Relaxed surfaces of Zr3O (R32)

Miller indices refer to the conventional cell with roughly a = 5.7 Å, c = 31.2 Å. A slab's termination, or an adsorbate's site, needn't be the most stable one. Unless it was free, the lattice is the bulk crystal's, which may come from another functional.

A (11-29) slab (20 O and 60 Zr atoms), relaxed in r2SCAN with the first 32 atoms held:
80
Lattice="9.792 0 0 -1.632 13.4104 0 0 0 25.5247" pbc="T T F"
O 3.264 11.07 10.791
Zr 3.264 5.697 11.203
Zr 0.045 5.648 11.263
Zr 6.483 5.648 11.263
O 1.632 7.27 11.337
Zr 3.228 8.879 11.4
Zr 6.569 8.873 11.407
Zr -0.005 8.833 11.455
O 0 3.464 11.88
Zr 4.896 11.5 12.309
Zr 1.665 11.464 12.353
Zr 8.127 11.464 12.353
O 6.528 13.074 12.426
Zr -0.041 1.287 12.512
Zr 3.3 1.293 12.505
Zr 6.533 1.248 12.561
O 8.16 9.283 12.98
Zr 8.16 3.91 13.393
Zr 1.587 3.861 13.453
Zr 4.941 3.861 13.453
O 6.528 5.482 13.527
Zr 4.891 7.046 13.645
Zr 1.673 7.086 13.596
Zr 8.124 7.091 13.589
O 4.896 1.676 14.069
Zr 0 9.713 14.498
Zr 3.231 9.677 14.543
Zr 6.561 9.677 14.543
O 1.632 11.286 14.616
Zr 3.223 12.91 14.702
Zr 6.564 12.916 14.695
Zr 0.005 12.87 14.751
O -0.015 6.917 7.778
O 8.155 3.216 7.913
Zr -0.119 1.548 8.12
Zr 3.29 1.627 8.126
Zr -0.182 4.898 8.139
Zr 6.522 1.594 8.202
Zr 3.233 4.723 8.304
Zr 6.508 4.707 8.272
O 8.179 12.931 8.726
Zr 8.154 7.582 8.926
O 6.462 9.116 8.996
Zr 1.54 7.401 9.067
Zr 4.991 7.404 9.118
Zr 7.967 10.826 9.197
Zr 1.54 10.615 9.4
Zr 4.871 10.615 9.365
O 4.92 5.237 9.697
Zr 0.004 13.25 10.117
Zr 3.174 13.244 10.198
Zr 6.499 13.214 10.154
O 3.24 1.448 10.311
Zr 1.625 3.019 10.333
Zr 8.212 3.065 10.325
Zr 4.856 3.038 10.358
O 3.26 7.508 15.19
Zr 6.499 2.023 15.632
Zr 0.014 2.105 15.63
Zr 3.258 2.131 15.578
O 1.623 3.701 15.654
Zr 0.013 5.313 15.844
Zr 3.19 5.318 15.777
Zr 6.522 5.351 15.804
O 8.161 13.304 16.246
Zr 1.561 7.949 16.591
Zr 4.889 7.986 16.592
Zr 8.013 7.756 16.76
Zr 8.073 11.132 16.831
Zr 4.942 11.189 16.79
O 6.541 9.459 16.945
Zr 1.646 11.183 16.873
O 8.193 5.656 17.241
Zr 1.668 0.355 17.7
Zr 4.928 0.373 17.693
Zr 8.209 0.415 17.694
Zr 4.922 3.49 17.736
Zr 1.626 3.496 17.831
Zr 8.058 3.619 17.848
O 6.581 1.89 18.031

A (11-29) slab (20 O and 60 Zr atoms), relaxed in r2SCAN with the first 32 atoms held:
80
Lattice="9.792 0 0 -1.632 13.4104 0 0 0 25.5198" pbc="T T F"
Zr 1.587 3.861 10.834
Zr 4.941 3.861 10.834
Zr 8.16 3.91 10.774
O 6.528 5.482 10.908
Zr 4.891 7.046 11.026
Zr 1.673 7.086 10.978
Zr 8.124 7.091 10.971
O 4.896 1.676 11.45
Zr 0 9.713 11.88
Zr 3.231 9.677 11.924
Zr 6.561 9.677 11.924
O 1.632 11.286 11.997
Zr 0.005 12.87 12.132
Zr 3.223 12.91 12.083
Zr 6.564 12.916 12.076
O 3.264 7.495 12.551
Zr 0.045 2.073 13.024
Zr 3.264 2.122 12.964
Zr 6.483 2.073 13.024
O 1.632 3.695 13.098
Zr -0.005 5.258 13.216
Zr 3.228 5.304 13.16
Zr 6.569 5.298 13.167
O 8.16 13.299 13.64
Zr 1.665 7.889 14.114
Zr 4.896 7.925 14.069
Zr 8.127 7.889 14.114
O 6.528 9.499 14.187
Zr 1.668 11.128 14.266
Zr 4.901 11.083 14.322
Zr 8.119 11.123 14.273
O 8.16 5.708 14.741
O 3.27 1.466 7.491
Zr 3.145 13.158 7.697
Zr 6.534 13.24 7.696
Zr 1.611 2.939 7.831
Zr 8.151 3.005 7.813
Zr 0.005 13.267 7.777
Zr 4.891 2.988 7.853
O 3.275 11.116 8.296
O 1.607 7.315 8.574
Zr 0.097 5.607 8.684
Zr 6.526 5.591 8.653
Zr 3.118 9.008 8.74
Zr 3.225 5.634 8.751
Zr -0.005 8.817 8.936
Zr 6.452 8.83 8.936
O 0.02 3.443 9.276
Zr 1.605 11.415 9.718
Zr 4.906 11.442 9.677
Zr 8.075 11.458 9.759
Zr 6.514 1.232 9.922
Zr -0.042 1.259 9.911
Zr 3.327 1.337 9.886
O 6.506 13.071 9.876
O 8.153 9.272 10.34
Zr 1.615 0.288 15.194
Zr 4.907 0.326 15.193
Zr 8.145 0.351 15.159
O 6.516 1.914 15.216
Zr 8.082 3.518 15.341
Zr 4.905 3.52 15.405
Zr 1.638 3.566 15.371
O 3.262 11.511 15.832
Zr 6.454 6.15 16.145
Zr 0.022 6.156 16.132
Zr 3.138 5.967 16.331
Zr 3.198 9.339 16.389
O 1.678 7.659 16.517
Zr 6.622 9.371 16.457
Zr 0.03 9.26 16.593
O 3.301 3.865 16.813
Zr 1.664 12.043 17.237
Zr 4.968 12.053 17.213
Zr 0.027 1.691 17.291
Zr 6.516 1.703 17.399
Zr 3.155 1.851 17.431
Zr 8.338 11.881 17.418
O 1.678 0.129 17.611
O 8.183 9.868 17.751

A (1 1 -2 18) slab (28 O and 84 Zr atoms), relaxed in r2SCAN with the first 34 atoms held:
112
Lattice="9.792 0 0 3.264 19.889 0 0 0 25.3275" pbc="T T F"
O 8.16 0.978 11.182
O 6.528 10.928 11.19
Zr 6.533 2.429 11.833
Zr 3.3 2.49 11.795
Zr 9.751 2.483 11.8
Zr 4.891 12.365 11.818
Zr 8.124 12.426 11.781
Zr 11.465 12.418 11.785
O 9.792 4.746 11.922
O 8.16 14.695 11.929
Zr 3.264 7.077 12.021
Zr 4.896 17.01 12.028
Zr 6.483 7.011 12.062
Zr 9.837 7.011 12.062
Zr 8.127 16.962 12.058
Zr 11.457 16.962 12.058
O 1.632 8.517 12.667
O 6.528 18.457 12.659
Zr 1.637 0.019 13.309
Zr 4.855 0.072 13.276
Zr 8.196 0.08 13.272
Zr 3.228 10.015 13.257
Zr 6.569 10.008 13.262
Zr 9.787 9.954 13.295
O 4.896 2.336 13.398
O 3.264 12.285 13.406
Zr 1.587 4.601 13.538
Zr 4.941 4.601 13.538
Zr 8.16 4.667 13.498
Zr 3.231 14.551 13.534
Zr 6.561 14.551 13.534
Zr 9.792 14.6 13.505
O 6.528 6.107 14.143
O 11.424 16.046 14.135
O 9.771 2.325 7.813
Zr 3.335 4.348 7.795
Zr 9.72 4.365 7.768
Zr 11.425 14.205 7.767
Zr 6.504 4.307 7.891
Zr 4.902 14.243 7.873
Zr 8.162 14.316 7.907
O 8.187 5.967 8.158
O 6.54 15.891 8.182
Zr 9.652 7.511 8.84
Zr 8.015 17.43 8.815
Zr 6.513 7.206 8.935
Zr 4.854 17.111 8.941
Zr 11.34 17.085 8.932
Zr 1.616 2.019 9.05
Zr 3.201 7.168 8.95
Zr 4.807 1.795 9.073
Zr 8.2 1.968 9.122
O 9.81 9.617 9.057
Zr 9.877 11.755 9.07
Zr 3.265 11.892 9.091
Zr 6.479 11.968 9.142
O 8.187 19.526 9.074
O 3.271 3.372 9.774
O 11.408 13.312 9.775
Zr 4.869 4.847 10.343
Zr 8.24 4.941 10.314
Zr 3.21 14.806 10.334
Zr 9.798 14.759 10.348
Zr 6.576 14.904 10.34
Zr 1.647 4.846 10.351
O 4.902 7.151 10.418
O 3.249 17.09 10.434
Zr 8.12 9.475 10.505
Zr 9.797 19.41 10.527
Zr 1.61 9.386 10.578
Zr 4.918 9.433 10.597
Zr 3.194 19.341 10.61
Zr 6.511 19.319 10.557
Zr 8.093 7.613 14.729
Zr 3.241 17.558 14.715
Zr 4.909 7.546 14.787
Zr 1.623 7.662 14.772
Zr 9.827 17.527 14.822
Zr 6.541 17.582 14.756
O 8.152 9.887 14.9
O 3.27 19.82 14.904
Zr 6.475 2.107 14.99
Zr 9.835 2.231 14.988
Zr 3.248 2.299 14.971
Zr 11.491 12.094 15.004
Zr 4.9 12.177 14.99
Zr 8.134 12.18 14.989
O 1.641 3.735 15.557
O 6.534 13.653 15.554
Zr 6.565 5.066 16.181
Zr 9.798 5.16 16.238
Zr 11.473 15.066 16.207
Zr 3.17 5.296 16.265
O 3.323 7.437 16.269
Zr 4.88 15.008 16.278
Zr 8.08 15.227 16.252
O 8.138 17.382 16.256
Zr 9.752 9.843 16.388
Zr 6.476 9.875 16.404
Zr 11.443 19.794 16.382
Zr 4.998 19.854 16.369
Zr 3.114 9.537 16.488
Zr 8.289 19.48 16.507
O 6.506 1.143 17.145
O 11.442 11.06 17.163
Zr 4.899 2.715 17.416
Zr 9.774 12.717 17.437
Zr 8.145 2.799 17.454
Zr 6.604 12.676 17.538
O 3.25 14.697 17.519
Zr 1.622 2.835 17.555
Zr 3.199 12.661 17.565

A (0001) slab (4 O and 12 Zr atoms), relaxed in r2SCAN with the first 8 atoms held:
16
Lattice="5.6534 0 0 -2.8267 4.896 0 0 0 24.0764" pbc="T T F"
O 0 3.264 10.087
Zr -0.897 1.637 11.399
Zr 1.858 3.3 11.399
Zr -0.96 4.855 11.399
O 0 0 12.685
Zr 3.795 0.045 13.988
Zr 0.968 1.587 13.988
Zr 3.717 3.264 13.988
O 0 0 7.862
Zr 0.868 1.601 8.839
Zr -1.874 3.344 8.839
Zr 1.006 4.847 8.839
O 2.827 1.632 15.231
Zr 1.908 0.009 16.495
Zr 4.691 1.648 16.495
Zr 1.881 3.239 16.495

A (2 1 -3 10) slab (28 O and 84 Zr atoms), relaxed in r2SCAN with the first 42 atoms held:
112
Lattice="12.2695 0 0 -2.6049 14.7289 0 0 0 26.0319" pbc="T T F"
Zr 3.53 11.149 10.983
Zr 9.665 11.162 10.986
Zr 1.326 7.061 11.233
Zr 7.453 7.143 11.211
Zr 4.416 7.985 11.524
Zr 10.557 7.976 11.531
O 3.303 6.009 11.632
Zr 8.338 3.965 11.746
Zr 2.211 4.021 11.809
O -0.634 11.823 11.898
Zr 5.249 4.899 12
Zr 11.377 4.896 11.989
O 10.298 2.906 12.167
Zr 3.038 0.93 12.273
Zr 9.231 0.913 12.332
O 6.362 8.72 12.433
Zr 6.135 1.845 12.574
Zr 0 1.858 12.578
Zr 1.326 12.486 12.824
Zr 7.453 12.567 12.802
Zr -1.713 13.4 13.122
Zr 4.416 13.41 13.115
O 3.303 11.434 13.223
Zr 8.338 9.39 13.337
Zr 2.211 9.446 13.4
O 1.971 2.519 13.489
Zr -0.892 10.32 13.58
Zr 5.249 10.324 13.591
O 10.298 8.331 13.758
Zr 9.231 6.338 13.923
Zr 3.038 6.355 13.865
O 6.362 14.145 14.024
Zr 0 7.283 14.169
Zr 6.135 7.27 14.165
Zr 3.931 3.182 14.415
Zr 10.058 3.263 14.393
Zr 0.892 4.096 14.714
Zr 7.021 4.106 14.706
O 5.908 2.13 14.814
Zr 10.943 0.086 14.929
Zr 4.816 0.142 14.991
O 1.971 7.943 15.08
Zr 3.975 14.124 7.739
Zr -2.146 13.949 7.804
Zr 3.46 0.057 7.909
O 3.848 7.347 7.93
Zr 9.66 0.111 7.977
Zr 4.904 11.096 8.144
Zr -1.246 10.987 8.172
O 0.712 9.87 8.307
Zr 1.838 11.845 8.419
Zr 7.977 11.888 8.383
Zr 5.732 7.834 8.557
O 11.534 0.964 8.677
Zr -0.373 7.915 8.707
O 7.682 6.751 8.832
Zr 2.636 8.793 8.782
Zr 8.864 8.775 8.998
Zr 0.451 4.804 9.253
Zr 6.616 4.859 9.282
O 3.739 12.61 9.308
Zr 3.586 5.804 9.371
Zr 9.67 5.793 9.439
Zr 1.258 1.549 9.615
Zr 7.519 1.631 9.654
Zr 4.42 2.55 9.946
Zr 10.602 2.576 9.915
O 3.28 0.599 10.038
Zr 5.726 13.243 10.21
Zr -0.407 13.322 10.247
O -0.65 6.412 10.326
Zr 2.625 14.217 10.43
Zr 8.721 14.197 10.453
O 7.697 12.176 10.603
Zr 0.42 10.227 10.68
Zr 6.596 10.207 10.714
O 6.357 3.292 10.81
Zr 1.727 1.009 15.196
Zr 7.865 1.027 15.187
O -1.988 13.777 15.328
Zr 3.046 11.754 15.463
Zr 9.197 11.774 15.453
O 8.989 4.84 15.585
Zr -0.02 12.703 15.711
Zr 6.144 12.708 15.725
Zr 3.991 8.522 15.949
Zr 9.975 8.687 15.975
Zr 6.984 9.535 16.366
Zr 10.961 5.457 16.477
O 5.935 7.516 16.473
Zr 0.923 9.456 16.544
Zr 1.75 6.364 16.618
Zr 7.844 6.399 16.621
O 1.99 13.385 16.618
Zr 4.832 5.538 16.664
Zr 11.784 2.486 16.948
Zr 5.633 2.505 17.042
O 0.645 4.489 17.094
Zr 8.78 3.34 17.248
O 8.959 10.277 17.24
Zr 2.641 3.472 17.355
Zr 3.957 13.989 17.516
Zr -2.271 14.01 17.551
Zr 9.604 0.246 17.717
Zr 3.432 0.275 17.672
Zr -1.354 10.964 17.906
Zr 4.754 11.119 17.931
O 4.528 3.968 18.012
O 5.923 13.042 18.091
Zr 7.806 11.894 18.16
Zr 1.662 11.975 18.242
O 0.512 10.338 18.532

A (2 1 -3 10) slab (28 O and 84 Zr atoms), relaxed in r2SCAN with the first 44 atoms held:
112
Lattice="12.2695 0 0 -2.6049 14.7289 0 0 0 27.1942" pbc="T T F"
O 10.363 2.918 11.473
Zr 3.128 0.874 11.587
Zr 9.271 0.93 11.649
O 6.426 8.731 11.738
Zr 0.039 1.808 11.841
Zr 6.168 1.804 11.829
O 2.484 14.544 12.008
Zr 7.493 12.568 12.114
Zr 1.417 12.55 12.173
O 1.152 5.629 12.273
Zr -1.68 13.483 12.414
Zr 4.455 13.495 12.418
Zr 2.244 9.476 12.642
Zr 8.386 9.395 12.665
Zr -0.794 10.318 12.955
Zr 5.347 10.309 12.963
O 10.363 8.343 13.064
Zr 3.128 6.298 13.178
Zr 9.271 6.355 13.24
O 6.426 14.156 13.33
Zr 0.039 7.233 13.432
Zr 6.168 7.229 13.421
O 5.088 5.24 13.599
Zr 10.098 3.264 13.705
Zr 4.022 3.246 13.764
O 1.152 11.053 13.865
Zr 0.925 4.179 14.005
Zr 7.06 4.191 14.009
Zr 4.848 0.172 14.234
Zr 10.991 0.091 14.256
Zr 1.811 1.014 14.546
Zr 7.952 1.005 14.554
O -1.907 13.767 14.655
Zr 3.128 11.723 14.769
Zr 9.271 11.78 14.832
O 9.031 4.852 14.921
Zr 0.039 12.658 15.023
Zr 6.168 12.654 15.012
O 5.088 10.665 15.19
Zr 10.098 8.688 15.296
Zr 4.022 8.671 15.355
O 3.757 1.749 15.456
Zr 0.925 9.603 15.597
Zr 7.06 9.616 15.6
O 10.886 4.112 7.756
Zr 5.774 7.904 8.108
O 7.692 6.731 8.184
Zr -0.274 7.687 8.211
Zr 2.694 8.638 8.283
Zr 8.905 8.551 8.325
Zr 0.491 4.625 8.374
Zr 6.657 4.813 8.562
Zr 9.676 5.594 8.587
O 2.491 3.636 8.689
Zr 3.609 5.735 8.797
Zr 7.46 1.668 9.028
O -1.508 9.438 9.033
Zr 1.414 1.718 9.129
Zr 10.618 2.623 9.22
Zr 4.435 2.7 9.293
Zr -0.353 13.34 9.597
Zr 5.779 13.346 9.632
O 7.732 12.266 9.778
Zr 2.744 14.284 9.773
Zr 0.48 10.087 9.943
Zr 8.892 14.144 9.869
Zr 6.754 10.21 10.011
O 6.409 3.31 10.157
Zr 9.737 11.119 10.155
Zr 3.628 11.135 10.282
O 2.484 9.126 10.418
Zr 1.403 7.144 10.626
Zr 7.473 7.112 10.552
O 1.142 0.202 10.704
Zr 10.547 8.024 10.85
Zr 4.458 8.112 10.852
Zr 8.403 3.959 11.027
Zr 2.251 4.049 11.052
Zr -0.789 4.898 11.355
Zr 5.353 4.867 11.386
Zr 10.975 5.515 15.811
Zr 4.828 5.639 15.793
Zr 1.799 6.497 16.123
Zr 7.927 6.489 16.077
O 0.707 4.489 16.234
Zr 5.783 2.322 16.349
O 9.057 10.288 16.494
Zr -0.358 2.473 16.578
Zr 2.691 3.43 16.57
Zr 8.705 3.399 16.632
Zr 3.971 14.056 16.781
O 7.702 1.327 16.85
Zr -2.192 14.114 16.883
O 3.746 7.209 17.006
Zr 3.541 0.233 17.094
Zr 9.668 0.385 17.193
Zr -1.252 10.878 17.383
Zr 4.785 11.004 17.386
Zr 7.897 11.895 17.542
Zr 1.797 11.864 17.586
O 11.55 0.822 17.842
Zr 5.707 7.813 17.903
O 0.682 9.936 18
Zr -0.427 7.929 18.145
Zr 2.609 8.789 18.09
Zr 8.738 8.822 18.084
Zr 6.527 4.94 18.245
Zr 0.443 4.987 18.356
O 7.676 6.895 18.457
Zr 3.555 5.696 18.591
Zr 9.628 5.897 18.596
O -0.78 6.18 19.445
